Relaxed structures: Fm-3m Li2O(111) on Fd-3m Si(100)

5 cells of Li2O(111) on 3 of Si(100), with [1-21] along [001]; the film is strained by +1.0% and −2.9% in the plane and +0.6% along its normal. The learned potential PET-MAD placed the film on the substrate, for up to three pairs of terminations. DFT then relaxed up to 6 Å on each side of the interface, with the rest of the substrate held and the rest of the film rigid, and the same atoms of each slab alone.

The strained slab of Fm-3m Li2O(111) alone (70 Li and 35 O atoms), relaxed in r2SCAN+rVV10:
105
Lattice="3.8403 3.8403 0 -7.6806 3.8403 0 0 0 30.24" pbc="T T F"
Li -1.489 2.533 6.546
Li 1.583 3.301 6.546
Li -6.865 4.069 6.546
Li -3.793 4.837 6.546
Li -0.721 5.605 6.546
O -0.981 0.736 7.179
O -3.286 3.04 7.179
O -0.213 3.808 7.179
O -5.59 5.344 7.179
O -2.518 6.112 7.179
Li 0.298 2.016 7.848
Li -5.078 3.552 7.848
Li -2.006 4.32 7.848
Li 1.067 5.088 7.848
Li -4.31 6.624 7.848
Li -0.994 0.725 9.167
Li -3.298 3.029 9.167
Li -0.225 3.797 9.167
Li -5.602 5.333 9.167
Li -2.53 6.101 9.167
O 0.287 2.005 9.829
O -5.089 3.541 9.829
O -2.017 4.309 9.829
O 1.055 5.077 9.829
O -4.321 6.613 9.829
Li -1.505 2.518 10.492
Li 1.567 3.286 10.492
Li -6.881 4.054 10.492
Li -3.809 4.822 10.492
Li -0.737 5.59 10.492
Li 0.275 1.994 11.804
Li -5.101 3.53 11.804
Li -2.029 4.298 11.804
Li 1.043 5.067 11.804
Li -4.333 6.603 11.804
O -1.514 2.508 12.469
O 1.559 3.276 12.469
O -6.89 4.044 12.469
O -3.818 4.812 12.469
O -0.746 5.58 12.469
Li -1.001 0.718 13.132
Li -3.305 3.022 13.132
Li -0.232 3.791 13.132
Li -5.609 5.327 13.132
Li -2.537 6.095 13.132
Li -1.517 2.506 14.455
Li 1.555 3.274 14.455
Li -6.894 4.043 14.455
Li -3.821 4.811 14.455
Li -0.749 5.579 14.455
O -1.002 0.716 15.121
O -3.306 3.02 15.121
O -0.234 3.788 15.121
O -5.61 5.324 15.121
O -2.538 6.092 15.121
Li 0.28 1.998 15.784
Li -5.097 3.534 15.784
Li -2.025 4.303 15.784
Li 1.048 5.071 15.784
Li -4.329 6.607 15.784
Li -1.005 0.714 17.107
Li -3.309 3.018 17.107
Li -0.237 3.787 17.107
Li -5.613 5.323 17.107
Li -2.541 6.091 17.107
O 0.279 1.996 17.772
O -5.098 3.532 17.772
O -2.026 4.3 17.772
O 1.047 5.068 17.772
O -4.33 6.604 17.772
Li -1.513 2.51 18.435
Li 1.56 3.279 18.435
Li -6.889 4.047 18.435
Li -3.817 4.815 18.435
Li -0.745 5.583 18.435
Li 0.269 1.986 19.743
Li -5.107 3.522 19.743
Li -2.035 4.29 19.743
Li 1.037 5.058 19.743
Li -4.339 6.594 19.743
O -1.517 2.499 20.393
O 1.555 3.267 20.393
O -6.894 4.035 20.393
O -3.821 4.803 20.393
O -0.749 5.571 20.393
Li -1.011 0.705 21.056
Li -3.315 3.009 21.056
Li -0.243 3.777 21.056
Li -5.62 5.313 21.056
Li -2.547 6.081 21.056
Li -1.532 2.489 22.37
Li 1.541 3.257 22.37
Li -6.908 4.025 22.37
Li -3.836 4.793 22.37
Li -0.763 5.561 22.37
O -1.02 0.696 23.034
O -3.324 3 23.034
O -0.252 3.768 23.034
O -5.628 5.304 23.034
O -2.556 6.072 23.034
Li 0.253 1.969 23.67
Li -5.124 3.505 23.67
Li -2.052 4.273 23.67
Li 1.021 5.041 23.67
Li -4.356 6.577 23.67
